Relaxed point defects in In7Ir8K15O30 (P-1)

Each is one defect in a periodic cell, named by the atoms that it adds and removes. Nearby atoms may have rearranged, and its site needn't be the most stable one. Unless it was free, the lattice is the bulk crystal's, which may come from another functional.

K in place of one In atom (In13Ir16K31O60, charge -1, atomic moments summing to 1 μB), loosely relaxed in r2SCAN:
120
Lattice="-0.4189 -11.8454 0.002 11.858 0.003 -0.0054 -0.4451 -5.0028 11.6333" pbc="T T T"
In 5.936 -10.244 0.005
Ir 9.147 -9.479 -0.001
Ir 0.449 -8.713 0.006
Ir 6.894 -7.085 0.002
Ir 10.952 -3.148 -0.004
Ir 8.673 -0.793 0.004
In 11.846 -0.009 0.005
O 7.85 -10.827 0.966
O 10.944 -9.976 1.012
O 2.073 -9.443 1.043
O 8.658 -7.692 0.984
O 6.383 -5.277 0.998
O 0.89 -3.623 0.961
O 4.053 -2.92 0.985
O 10.443 -1.362 1.002
O 1.853 -0.561 1.008
O 4.507 -11.575 1.078
O 0.025 -6.929 1.089
O 3.229 -5.736 1.145
O 9.646 -4.432 1.074
O 7.338 -2.06 1.077
O 5.811 -8.424 1.171
K 3.185 -12.876 2.889
K 6.441 -12.055 2.917
K 9.558 -11.334 2.889
K 0.919 -10.588 2.938
K 4.081 -9.716 2.881
K 10.494 -8.215 2.878
K 1.916 -7.39 2.855
K 5.04 -6.558 2.868
K 8.186 -5.853 2.883
K 11.481 -4.959 2.909
K 5.872 -3.474 2.88
K 9.166 -2.59 2.912
K 0.43 -1.89 2.882
K 7.448 -8.985 2.964
K 2.723 -4.125 2.964
O 5.025 -13.365 4.747
O 10.026 -6.356 4.735
O 7.713 -3.988 4.733
O 8.292 -12.591 4.83
O -0.482 -11.897 4.767
O 2.804 -11.017 4.842
O 5.962 -10.332 4.81
O 0.553 -8.707 4.754
O 3.602 -7.881 4.812
O 6.922 -7.06 4.809
O 1.435 -5.476 4.838
O 4.596 -4.796 4.841
O 11.003 -3.112 4.837
O 2.229 -2.394 4.796
O 9.112 -9.459 4.855
In 6.874 -13.963 5.808
Ir 10.064 -13.161 5.817
Ir 4.59 -11.577 5.813
Ir 7.781 -10.793 5.801
In 10.991 -9.995 5.819
Ir 2.315 -9.212 5.817
In 5.495 -8.431 5.776
Ir 8.693 -7.627 5.802
In 0.023 -6.84 5.815
Ir 3.212 -6.057 5.806
Ir 6.405 -5.274 5.801
In 9.597 -4.47 5.814
Ir 0.921 -3.684 5.833
In 4.113 -2.885 5.843
In 1.402 -12.37 5.852
O -0.019 -13.736 6.814
O 6.396 -12.054 6.776
O 9.539 -11.361 6.782
O 4.082 -9.788 6.803
O 7.393 -8.956 6.774
O 1.912 -7.391 6.788
O 5.033 -6.547 6.767
O 8.194 -5.826 6.78
O 2.696 -4.264 6.798
O 8.748 -14.432 6.876
O 3.292 -12.852 6.909
O 0.99 -10.475 6.9
O 10.458 -8.122 6.875
O 11.466 -4.959 6.895
O 5.965 -3.491 6.88
K 5.99 -10.244 8.62
K 4.567 -4.874 8.639
K 8.224 -12.624 8.717
K -0.562 -11.857 8.651
K 9.122 -9.444 8.693
K 3.645 -7.91 8.693
K 6.91 -7.086 8.663
K 1.438 -5.526 8.746
K 10.55 -14.958 8.766
K 1.837 -14.247 8.79
K 5.062 -13.37 8.831
K 2.818 -11.039 8.809
K 0.533 -8.647 8.769
K 10.023 -6.319 8.777
K 7.78 -3.948 8.768
O 3.697 -15.065 10.459
O 1.071 -12.36 10.46
O 7.754 -10.808 10.549
O 5.481 -8.439 10.524
O 9.101 -16.311 10.641
O 0.518 -15.515 10.629
O 6.949 -13.88 10.635
O 10.064 -13.205 10.648
O 4.842 -11.342 10.594
O 10.941 -9.912 10.564
O 2.385 -9.142 10.631
O 8.722 -7.592 10.644
O 0.023 -6.906 10.634
O 3.158 -6.059 10.642
O 6.484 -5.301 10.58
Ir 2.299 -16.09 11.631
K 3.224 -12.903 11.618
In 9.622 -11.304 11.628
In 0.96 -10.554 11.625
Ir 4.155 -9.704 11.624
In 7.325 -8.94 11.618
Ir 1.839 -7.373 11.63
In 5.043 -6.569 11.62

Ir in place of one O atom (In14Ir17K30O59, charge +1, atomic moments summing to 1.9 μB), loosely relaxed in r2SCAN:
120
Lattice="-0.4189 -11.8454 0.002 11.858 0.003 -0.0054 -0.4451 -5.0028 11.6333" pbc="T T T"
Ir 0.492 -8.687 0.004
O 7.859 -10.801 0.935
O 8.644 -7.71 0.948
O 0.915 -3.617 0.934
O 4.039 -2.934 0.947
O 10.962 -9.935 0.975
O 2.285 -9.24 0.985
O 5.57 -8.404 1.037
O 3.242 -5.982 1.016
O 9.718 -4.422 1.026
O 7.355 -1.982 1.023
O 10.453 -1.351 0.957
O 1.895 -0.54 0.969
O 4.539 -11.555 1.053
O 0.042 -6.902 1.068
Ir 6.3 -5.354 1.309
K 3.173 -12.869 2.88
K 6.473 -12.021 2.931
K 9.565 -11.322 2.873
K 0.97 -10.524 2.855
K 7.356 -8.935 2.924
K 10.494 -8.227 2.879
K 1.839 -7.396 2.938
K 11.509 -4.935 2.923
K 2.765 -4.218 2.908
K 9.157 -2.599 2.885
K 0.434 -1.878 2.855
K 4.085 -9.788 2.964
K 8.403 -5.881 3.049
K 5.853 -3.227 3.053
K 4.82 -6.77 3.198
O -0.476 -11.893 4.711
O 7.714 -3.988 4.745
O 2.237 -2.424 4.741
O 5.018 -13.314 4.777
O 8.291 -12.589 4.813
O 5.956 -10.319 4.832
O 9.083 -9.458 4.824
O 0.544 -8.729 4.765
O 6.901 -7.072 4.826
O 10.059 -6.378 4.78
O 1.439 -5.492 4.834
O 11.005 -3.118 4.807
O 2.793 -11.016 4.862
O 3.553 -7.932 4.908
O 4.581 -4.796 4.856
In 6.891 -13.951 5.817
Ir 10.071 -13.162 5.782
In 1.383 -12.385 5.804
Ir 4.582 -11.568 5.836
Ir 7.781 -10.795 5.798
In 10.972 -10.014 5.797
Ir 8.685 -7.639 5.805
In 0.022 -6.855 5.834
Ir 3.196 -6.062 5.836
Ir 6.398 -5.272 5.806
In 9.61 -4.464 5.822
Ir 0.921 -3.693 5.805
In 4.098 -2.883 5.837
Ir 2.284 -9.234 5.862
In 5.492 -8.442 5.854
O -0.018 -13.744 6.777
O 6.401 -12.046 6.784
O 9.555 -11.375 6.767
O 4.065 -9.787 6.838
O 7.393 -8.972 6.79
O 1.884 -7.391 6.809
O 5.022 -6.52 6.803
O 8.192 -5.833 6.77
O 2.686 -4.262 6.793
O 8.772 -14.426 6.856
O 3.269 -12.858 6.892
O 0.945 -10.518 6.896
O 10.439 -8.147 6.865
O 11.476 -4.952 6.885
O 5.961 -3.487 6.868
K 6.897 -7.091 8.646
K 10.569 -14.965 8.74
K 1.812 -14.264 8.705
K 5.097 -13.389 8.705
K 8.277 -12.65 8.67
K -0.477 -11.909 8.684
K 2.779 -11.019 8.709
K 5.949 -10.292 8.666
K 9.119 -9.479 8.666
K 0.483 -8.64 8.715
K 3.603 -7.862 8.667
K 10.03 -6.318 8.733
K 1.422 -5.514 8.734
K 4.536 -4.778 8.683
K 7.811 -3.986 8.704
O 7.748 -10.892 10.528
O 10.951 -9.931 10.528
O 5.392 -8.447 10.502
O 6.474 -5.287 10.534
O 9.136 -16.292 10.609
O 0.563 -15.471 10.647
O 3.657 -14.78 10.554
O 6.962 -13.957 10.568
O 10.11 -13.218 10.649
O 1.352 -12.412 10.56
O 4.649 -11.533 10.629
O 2.303 -9.131 10.579
O 8.749 -7.57 10.61
O 0.042 -6.878 10.609
O 3.147 -6.013 10.645
In -0.854 -16.837 11.619
Ir 2.328 -16.047 11.628
In 5.515 -15.293 11.599
Ir 8.727 -14.486 11.595
In 3.23 -12.901 11.622
Ir 6.456 -12.173 11.599
In 9.624 -11.309 11.615
In 0.912 -10.535 11.595
Ir 4.073 -9.698 11.586
In 7.4 -8.87 11.592
Ir 10.538 -8.138 11.591
Ir 1.836 -7.35 11.596
In 5.042 -6.564 11.603
Ir 8.245 -5.764 11.595

Ir in place of one O atom (In14Ir17K30O59, charge -1), loosely relaxed in r2SCAN:
120
Lattice="-0.4189 -11.8454 0.002 11.858 0.003 -0.0054 -0.4451 -5.0028 11.6333" pbc="T T T"
Ir 0.501 -8.682 0.005
In 7.803 -3.907 0.001
O 7.873 -10.811 0.94
O 8.669 -7.754 0.932
O 0.904 -3.602 0.942
O 3.994 -2.905 0.935
O 10.986 -9.94 0.992
O 2.295 -9.228 0.987
O 3.205 -5.994 1.041
O 9.754 -4.426 1.049
O 7.352 -1.946 1.046
O 10.45 -1.355 0.969
O 1.89 -0.516 0.988
O 4.543 -11.55 1.051
O 5.555 -8.437 1.062
O 0.047 -6.899 1.066
Ir 6.333 -5.318 1.382
K 0.98 -10.514 2.846
K 0.432 -1.881 2.849
K 3.184 -12.876 2.859
K 6.467 -12.014 2.924
K 9.563 -11.33 2.863
K 4.093 -9.779 2.949
K 7.356 -8.902 2.892
K 10.486 -8.219 2.856
K 1.85 -7.39 2.925
K 11.516 -4.941 2.912
K 2.801 -4.216 2.881
K 9.123 -2.633 2.865
K 8.364 -5.893 3.011
K 5.845 -3.262 3.017
K 4.853 -6.737 3.159
O -0.472 -11.893 4.711
O 2.24 -2.424 4.746
O 5.021 -13.318 4.78
O 8.29 -12.595 4.814
O 5.956 -10.314 4.833
O 9.081 -9.461 4.819
O 0.541 -8.727 4.762
O 10.051 -6.379 4.779
O 1.443 -5.49 4.838
O 7.709 -3.995 4.781
O 11.003 -3.122 4.81
O 2.795 -11.017 4.858
O 3.562 -7.922 4.902
O 6.896 -7.072 4.853
O 4.583 -4.799 4.886
In 6.887 -13.955 5.826
Ir 10.071 -13.164 5.784
In 1.39 -12.383 5.81
Ir 4.585 -11.567 5.837
Ir 7.779 -10.797 5.799
In 10.97 -10.016 5.795
Ir 8.682 -7.645 5.81
In 0.02 -6.855 5.831
Ir 3.198 -6.062 5.848
Ir 6.397 -5.276 5.837
In 9.604 -4.471 5.822
Ir 0.922 -3.693 5.81
In 4.106 -2.88 5.843
Ir 2.287 -9.231 5.857
In 5.49 -8.439 5.864
O -0.015 -13.741 6.783
O 6.4 -12.042 6.788
O 9.554 -11.377 6.771
O 4.063 -9.786 6.838
O 7.391 -8.98 6.796
O 1.881 -7.397 6.811
O 5.014 -6.528 6.827
O 8.198 -5.847 6.787
O 2.687 -4.258 6.804
O 8.776 -14.426 6.862
O 3.274 -12.852 6.9
O 0.945 -10.516 6.895
O 10.439 -8.153 6.861
O 11.473 -4.957 6.889
O 5.959 -3.482 6.89
K 1.824 -14.252 8.721
K 8.259 -12.662 8.714
K -0.482 -11.899 8.705
K 5.935 -10.301 8.737
K 9.103 -9.48 8.694
K 0.448 -8.631 8.715
K 3.59 -7.882 8.715
K 6.891 -7.111 8.68
K 1.42 -5.52 8.747
K 4.543 -4.783 8.707
K 7.821 -4.018 8.708
K 10.567 -14.97 8.752
K 5.12 -13.372 8.758
K 2.791 -10.991 8.755
K 10.01 -6.344 8.757
O 3.654 -14.777 10.547
O 6.993 -14.054 10.519
O 7.78 -10.881 10.511
O 10.941 -9.937 10.528
O 2.205 -9.097 10.532
O 5.406 -8.413 10.486
O 6.467 -5.296 10.537
O 9.155 -16.324 10.589
O 0.566 -15.468 10.643
O 10.124 -13.227 10.643
O 1.352 -12.412 10.55
O 4.639 -11.537 10.633
O 8.72 -7.599 10.631
O 0.011 -6.859 10.588
O 3.138 -5.999 10.643
In -0.854 -16.838 11.623
Ir 2.333 -16.037 11.631
In 5.529 -15.279 11.591
Ir 8.741 -14.51 11.582
In 3.257 -12.873 11.631
Ir 6.457 -12.194 11.593
In 9.599 -11.311 11.623
In 0.925 -10.52 11.588
Ir 4.048 -9.695 11.584
Ir 10.526 -8.143 11.592
Ir 1.81 -7.335 11.586
In 5.039 -6.591 11.612
Ir 8.24 -5.775 11.596

Ir in place of one K atom (In14Ir17K29O60, charge +1, atomic moments summing to 1 μB), loosely relaxed in r2SCAN:
120
Lattice="-0.4189 -11.8454 0.002 11.858 0.003 -0.0054 -0.4451 -5.0028 11.6333" pbc="T T T"
Ir 2.789 -11.026 0.003
Ir 9.162 -9.456 0.003
Ir 0.511 -8.667 0.016
Ir 6.883 -7.055 0.046
In 10.053 -6.293 -0.003
Ir 2.305 -2.352 0.005
In 3.726 -7.855 0.081
Ir 4.631 -4.72 0.056
O 7.868 -10.801 0.969
O 10.982 -9.921 0.964
O 2.291 -9.233 0.987
O 8.663 -7.662 0.993
O 6.385 -5.281 0.994
O 9.652 -4.409 1.033
O 0.911 -3.595 0.968
O 4.081 -2.914 1.005
O 7.354 -2.05 1.036
O 10.455 -1.343 0.966
O 1.906 -0.517 0.961
O 4.548 -11.517 1.063
O 0.08 -6.889 1.077
O 5.538 -8.016 1.357
O 3.665 -6.045 1.389
K 3.197 -12.864 2.882
K 6.456 -12.085 2.936
K 9.574 -11.322 2.891
K 0.981 -10.507 2.87
K 7.364 -8.964 2.921
K 10.486 -8.207 2.877
Ir 5.067 -6.567 2.897
K 8.176 -5.825 2.869
K 11.448 -4.942 2.925
K 2.731 -4.205 2.914
K 5.887 -3.49 2.875
K 9.171 -2.584 2.901
K 0.438 -1.864 2.879
K 4.104 -9.712 2.983
K 1.91 -7.376 2.968
O 6.714 -7.05 4.646
O 4.614 -5.143 4.561
O 5.011 -13.381 4.744
O -0.483 -11.903 4.747
O 9.991 -6.365 4.707
O 7.691 -4.004 4.719
O 8.293 -12.603 4.834
O 5.952 -10.362 4.821
O 9.068 -9.478 4.819
O 0.523 -8.734 4.792
O 1.407 -5.507 4.82
O 10.999 -3.123 4.835
O 2.231 -2.436 4.756
O 2.777 -11.025 4.865
O 3.552 -7.945 4.873
Ir 8.638 -7.637 5.73
Ir 6.36 -5.322 5.735
In 6.872 -13.983 5.792
Ir 10.062 -13.175 5.816
In 1.378 -12.385 5.831
Ir 4.571 -11.598 5.823
Ir 7.765 -10.812 5.803
In 10.95 -10.022 5.812
In 5.455 -8.462 5.775
In -0.02 -6.85 5.807
Ir 3.185 -6.128 5.777
In 9.575 -4.483 5.794
Ir 0.921 -3.707 5.808
In 4.102 -2.885 5.807
Ir 2.273 -9.242 5.862
O 7.352 -8.963 6.742
O 8.138 -5.84 6.735
O 2.732 -4.273 6.722
O -0.009 -13.758 6.801
O 6.386 -12.078 6.776
O 9.54 -11.381 6.798
O 4.061 -9.814 6.821
O 10.34 -8.108 6.823
O 1.858 -7.392 6.822
O 5.002 -6.559 6.759
O 5.91 -3.528 6.823
O 8.741 -14.448 6.868
O 3.265 -12.873 6.906
O 0.933 -10.507 6.931
O 11.452 -4.965 6.876
K 6.876 -7.105 8.628
K 10.552 -14.968 8.748
K 1.847 -14.245 8.739
K 8.236 -12.659 8.726
K -0.468 -11.915 8.716
K 5.937 -10.298 8.662
K 9.087 -9.472 8.661
K 0.491 -8.628 8.745
K 3.6 -7.907 8.705
K 1.437 -5.501 8.717
K 4.529 -4.796 8.677
K 7.777 -3.963 8.718
K 5.105 -13.358 8.752
K 2.811 -11.002 8.758
K 10.009 -6.306 8.75
O 7.741 -10.843 10.542
O 10.936 -9.921 10.536
O 5.421 -8.457 10.524
O 6.469 -5.297 10.545
O 9.109 -16.28 10.635
O 0.575 -15.455 10.649
O 3.708 -14.733 10.636
O 8.734 -7.576 10.626
O 0.052 -6.886 10.634
O 6.906 -13.894 10.715
O 10.108 -13.201 10.673
O 1.408 -12.357 10.66
O 4.667 -11.508 10.688
O 2.363 -9.186 10.729
O 3.161 -6.014 10.663
In -0.85 -16.828 11.619
In 5.55 -15.31 11.622
In 0.884 -10.486 11.613
In 7.33 -8.929 11.592
Ir 10.516 -8.129 11.606
In 5.045 -6.578 11.622
Ir 8.242 -5.782 11.613

In in place of one O atom (In15Ir16K30O59, charge +1), loosely relaxed in r2SCAN:
120
Lattice="-0.4189 -11.8454 0.002 11.858 0.003 -0.0054 -0.4451 -5.0028 11.6333" pbc="T T T"
Ir 6.865 -7.09 0.001
In 7.77 -3.933 -0.001
Ir 11.08 -3.325 0.021
Ir 8.488 -0.648 0.042
O 10.951 -9.895 0.948
O 1.933 -0.557 0.944
O 4.519 -11.543 1.025
O 7.759 -10.695 0.977
O 2.275 -9.248 0.951
O 8.641 -7.671 0.969
O 0.052 -6.921 1.033
O 3.266 -6.015 1.037
O 6.361 -5.296 0.987
O 1.004 -3.718 0.963
O 4.066 -2.94 0.973
O 5.539 -8.368 1.058
O 9.675 -4.518 1.078
O 7.248 -2.021 1.087
In 10.373 -1.423 1.279
K 0.965 -10.529 2.83
K 3.268 -12.869 2.879
K 6.454 -12.032 2.93
K 4.099 -9.743 2.944
K 7.313 -8.881 2.932
K 10.497 -8.135 2.871
K 1.881 -7.39 2.922
K 5.052 -6.552 2.944
K 8.166 -5.875 2.901
K 11.488 -4.958 2.917
K 2.802 -4.273 2.918
K 5.844 -3.483 2.887
K 0.758 -1.971 3.04
K 9.486 -10.997 3.082
K 8.919 -2.824 3.174
O 5.05 -13.366 4.745
O -0.464 -11.888 4.699
O 0.538 -8.723 4.736
O 8.285 -12.581 4.815
O 2.811 -11.026 4.813
O 5.974 -10.31 4.821
O 3.609 -7.889 4.814
O 9.999 -6.355 4.755
O 1.432 -5.497 4.822
O 7.651 -4.038 4.82
O 10.995 -3.13 4.802
O 2.31 -2.45 4.811
O 9.075 -9.391 4.887
O 6.903 -7.05 4.859
O 4.601 -4.812 4.865
In 6.867 -13.948 5.842
Ir 10.074 -13.159 5.764
In 1.419 -12.368 5.809
Ir 4.6 -11.572 5.8
Ir 7.782 -10.779 5.813
In 10.991 -9.993 5.822
Ir 2.311 -9.224 5.795
In 5.487 -8.425 5.822
Ir 8.673 -7.612 5.849
In 0.01 -6.853 5.808
Ir 3.203 -6.071 5.808
Ir 0.929 -3.703 5.802
In 4.143 -2.898 5.84
Ir 6.38 -5.287 5.868
In 9.595 -4.49 5.851
O -0.006 -13.743 6.743
O 8.767 -14.411 6.846
O 6.401 -12.033 6.782
O 9.568 -11.371 6.761
O 4.074 -9.793 6.79
O 7.375 -8.965 6.811
O 1.902 -7.412 6.769
O 4.992 -6.547 6.823
O 8.182 -5.818 6.837
O 2.682 -4.279 6.778
O 3.303 -12.845 6.88
O 0.991 -10.494 6.869
O 10.453 -8.121 6.885
O 11.472 -4.962 6.882
O 5.954 -3.481 6.912
K 1.854 -14.238 8.625
K -0.452 -11.968 8.629
K 4.463 -4.771 8.646
K 10.552 -14.95 8.686
K 5.109 -13.354 8.745
K 8.252 -12.609 8.704
K 2.822 -11.002 8.723
K 5.937 -10.285 8.69
K 9.106 -9.462 8.687
K 0.527 -8.671 8.715
K 3.635 -7.905 8.692
K 6.878 -7.106 8.674
K 1.441 -5.565 8.67
K 7.776 -3.946 8.726
K 9.999 -6.345 8.802
O 10.988 -10.131 10.374
O 6.284 -5.247 10.406
O 0.632 -15.409 10.538
O 3.62 -14.76 10.524
O 1.374 -12.448 10.519
O 9.07 -16.24 10.642
O 6.935 -13.878 10.641
O 10.094 -13.246 10.627
O 4.654 -11.522 10.644
O 7.728 -10.829 10.574
O 2.377 -9.162 10.642
O 5.449 -8.466 10.559
O 0.095 -6.943 10.628
O 3.119 -6.031 10.628
O 8.725 -7.578 10.718
In -0.711 -16.703 11.437
Ir 2.34 -16.041 11.594
In 5.457 -15.235 11.573
Ir 8.695 -14.448 11.625
Ir 0.054 -13.677 11.597
In 3.243 -12.884 11.621
In 9.618 -11.338 11.577
In 0.96 -10.591 11.557
Ir 4.142 -9.736 11.629
Ir 1.868 -7.385 11.622
In 5.006 -6.573 11.578

In in place of one O atom (In15Ir16K30O59, charge -1), loosely relaxed in r2SCAN:
120
Lattice="-0.4189 -11.8454 0.002 11.858 0.003 -0.0054 -0.4451 -5.0028 11.6333" pbc="T T T"
Ir 6.865 -7.107 -0.003
Ir 10.971 -3.274 0.004
Ir 8.52 -0.761 0.02
O 0.961 -3.699 0.942
O 4.538 -11.543 1.047
O 7.778 -10.74 0.967
O 10.973 -9.821 0.975
O 2.29 -9.238 0.969
O 8.648 -7.664 0.962
O 3.254 -6.012 1.044
O 6.344 -5.313 0.988
O 4.07 -2.938 0.961
O 2.012 -0.543 0.969
O 5.543 -8.385 1.067
O 0.055 -6.903 1.055
O 9.618 -4.536 1.07
O 7.218 -2.082 1.08
In 10.494 -1.28 1.354
K 0.934 -10.564 2.836
K 3.298 -12.877 2.873
K 6.501 -12.054 2.895
K 4.097 -9.755 2.929
K 7.321 -8.897 2.901
K 10.493 -8.109 2.867
K 1.87 -7.4 2.907
K 5.047 -6.561 2.932
K 8.163 -5.875 2.884
K 11.463 -4.917 2.878
K 2.786 -4.269 2.888
K 5.84 -3.488 2.867
K 0.81 -1.999 3.008
K 9.483 -10.947 3.084
K 8.946 -2.798 3.091
O 5.063 -13.366 4.75
O 0.532 -8.725 4.747
O 8.3 -12.574 4.839
O -0.457 -11.886 4.766
O 2.814 -11.031 4.821
O 5.984 -10.313 4.819
O 3.611 -7.892 4.807
O 9.993 -6.347 4.762
O 1.424 -5.505 4.806
O 7.661 -4.026 4.798
O 10.992 -3.117 4.812
O 2.326 -2.449 4.832
O 9.078 -9.378 4.915
O 6.907 -7.051 4.857
O 4.596 -4.809 4.853
In 6.883 -13.949 5.838
Ir 10.08 -13.158 5.795
In 1.419 -12.371 5.823
Ir 4.607 -11.574 5.803
Ir 7.788 -10.773 5.829
Ir 2.313 -9.223 5.798
In 5.493 -8.424 5.821
In 0.005 -6.85 5.813
Ir 3.199 -6.071 5.797
In 9.595 -4.478 5.849
Ir 0.93 -3.707 5.797
In 4.149 -2.897 5.845
In 10.993 -9.991 5.855
Ir 8.672 -7.606 5.864
Ir 6.385 -5.277 5.854
O 0.004 -13.773 6.758
O 6.406 -12.037 6.786
O 9.566 -11.365 6.791
O 4.079 -9.79 6.789
O 7.373 -8.956 6.829
O 1.9 -7.409 6.769
O 4.992 -6.541 6.811
O 8.177 -5.8 6.837
O 2.666 -4.29 6.772
O 8.761 -14.422 6.865
O 3.311 -12.843 6.893
O 1.003 -10.482 6.889
O 10.451 -8.105 6.901
O 11.471 -4.962 6.876
O 5.961 -3.482 6.908
K -0.421 -12.044 8.618
K 4.392 -4.745 8.623
K 10.536 -14.992 8.739
K 1.854 -14.248 8.656
K 8.27 -12.623 8.723
K 2.823 -10.993 8.74
K 5.938 -10.289 8.69
K 9.125 -9.46 8.725
K 3.625 -7.888 8.701
K 6.874 -7.079 8.706
K 1.4 -5.564 8.72
K 5.126 -13.363 8.758
K 0.497 -8.654 8.775
K 7.785 -3.968 8.788
K 9.995 -6.342 8.876
O 11.032 -10.275 10.29
O 6.132 -5.193 10.318
O 3.642 -14.721 10.517
O 1.417 -12.433 10.513
O 5.43 -8.48 10.532
O 0.616 -15.425 10.557
O 6.936 -13.89 10.631
O 10.098 -13.241 10.629
O 4.653 -11.528 10.637
O 7.714 -10.848 10.552
O 2.367 -9.166 10.626
O 3.126 -6.028 10.622
O 9.12 -16.285 10.679
O 8.676 -7.621 10.696
O 0.053 -6.888 10.655
In 0.925 -10.565 11.54
In 5.023 -6.558 11.549
In -0.688 -16.69 11.611
Ir 2.364 -16.035 11.595
In 5.488 -15.276 11.557
Ir 8.707 -14.462 11.629
Ir 0.064 -13.655 11.602
In 3.25 -12.88 11.625
In 9.635 -11.317 11.551
Ir 4.127 -9.738 11.62
In 7.301 -8.961 11.629
Ir 1.857 -7.375 11.617

In in place of one O atom (In15Ir16K30O59, charge -3), loosely relaxed in r2SCAN:
120
Lattice="-0.4189 -11.8454 0.002 11.858 0.003 -0.0054 -0.4451 -5.0028 11.6333" pbc="T T T"
Ir 6.875 -7.084 0.001
In -0.327 -11.756 0.074
O 7.793 -10.713 0.935
O 0.988 -3.697 0.918
O 10.97 -9.722 0.998
O 2.301 -9.23 0.983
O 8.657 -7.62 0.975
O 3.268 -6.009 1.045
O 6.366 -5.29 0.997
O 4.112 -2.931 0.975
O 2.105 -0.551 0.992
O 4.577 -11.528 1.062
O 5.552 -8.37 1.071
O 0.07 -6.865 1.058
O 9.62 -4.516 1.053
O 7.252 -2.07 1.057
In 10.405 -1.361 1.518
K 0.924 -10.574 2.795
K 3.336 -12.883 2.867
K 6.59 -12.071 2.874
K 4.104 -9.765 2.919
K 7.334 -8.909 2.885
K 10.493 -8.064 2.863
K 1.86 -7.397 2.893
K 5.05 -6.559 2.925
K 8.159 -5.88 2.889
K 11.45 -4.839 2.851
K 2.777 -4.262 2.867
K 5.846 -3.482 2.865
K 0.854 -1.963 2.947
K 9.53 -10.914 3.044
K 8.843 -2.939 3.158
O 0.526 -8.734 4.74
O 5.065 -13.373 4.755
O -0.462 -11.892 4.785
O 2.812 -11.043 4.813
O 5.978 -10.326 4.821
O 3.606 -7.908 4.794
O 9.987 -6.338 4.769
O 1.407 -5.514 4.787
O 10.976 -3.127 4.848
O 2.317 -2.461 4.826
O 8.296 -12.575 4.876
O 9.066 -9.382 4.926
O 6.89 -7.058 4.866
O 4.585 -4.826 4.853
O 7.61 -4.069 4.874
Ir 10.074 -13.168 5.816
In 1.41 -12.39 5.811
Ir 4.599 -11.584 5.806
Ir 7.782 -10.78 5.849
Ir 2.306 -9.236 5.789
In 5.485 -8.435 5.83
In -0.002 -6.851 5.81
Ir 3.181 -6.088 5.788
Ir 0.915 -3.72 5.793
In 4.133 -2.91 5.838
In 6.876 -13.953 5.858
In 10.984 -10.001 5.852
Ir 8.664 -7.608 5.869
Ir 6.356 -5.298 5.892
In 9.588 -4.486 5.885
O 0.01 -13.801 6.764
O 6.393 -12.039 6.806
O 9.562 -11.362 6.809
O 4.069 -9.799 6.79
O 7.361 -8.942 6.843
O 1.89 -7.422 6.763
O 4.948 -6.573 6.826
O 2.649 -4.308 6.758
O 8.752 -14.428 6.897
O 3.297 -12.859 6.89
O 1.006 -10.501 6.873
O 10.448 -8.107 6.891
O 8.163 -5.816 6.853
O 11.475 -4.974 6.888
O 5.922 -3.486 6.913
K -0.406 -12.1 8.598
K 4.327 -4.738 8.609
K 1.831 -14.282 8.691
K 8.283 -12.616 8.742
K 2.829 -11.006 8.735
K 5.944 -10.275 8.702
K 9.145 -9.444 8.737
K 0.508 -8.707 8.745
K 3.615 -7.881 8.723
K 6.877 -7.055 8.734
K 10.539 -15.01 8.797
K 5.115 -13.358 8.759
K 1.378 -5.562 8.781
K 7.724 -3.953 8.763
K 10.027 -6.316 8.902
O 11.065 -10.346 10.226
O 6.045 -5.154 10.264
O 3.65 -14.688 10.503
O 1.452 -12.426 10.492
O 7.717 -10.825 10.548
O 5.443 -8.474 10.53
O 9.032 -16.213 10.576
O 0.595 -15.449 10.62
O 6.919 -13.857 10.615
O 10.11 -13.209 10.627
O 4.663 -11.518 10.634
O 2.393 -9.184 10.609
O 8.704 -7.601 10.642
O 0.106 -6.987 10.573
O 3.151 -6.023 10.626
In 5.497 -15.276 11.533
In 9.657 -11.278 11.542
In 0.926 -10.556 11.511
In 5.06 -6.532 11.549
Ir 2.38 -16.031 11.603
Ir 8.705 -14.42 11.612
Ir 0.071 -13.639 11.605
In 3.256 -12.877 11.622
Ir 4.148 -9.729 11.623
In 7.339 -8.917 11.628
Ir 10.566 -8.248 11.567
Ir 1.89 -7.382 11.605
Ir 8.127 -5.716 11.563
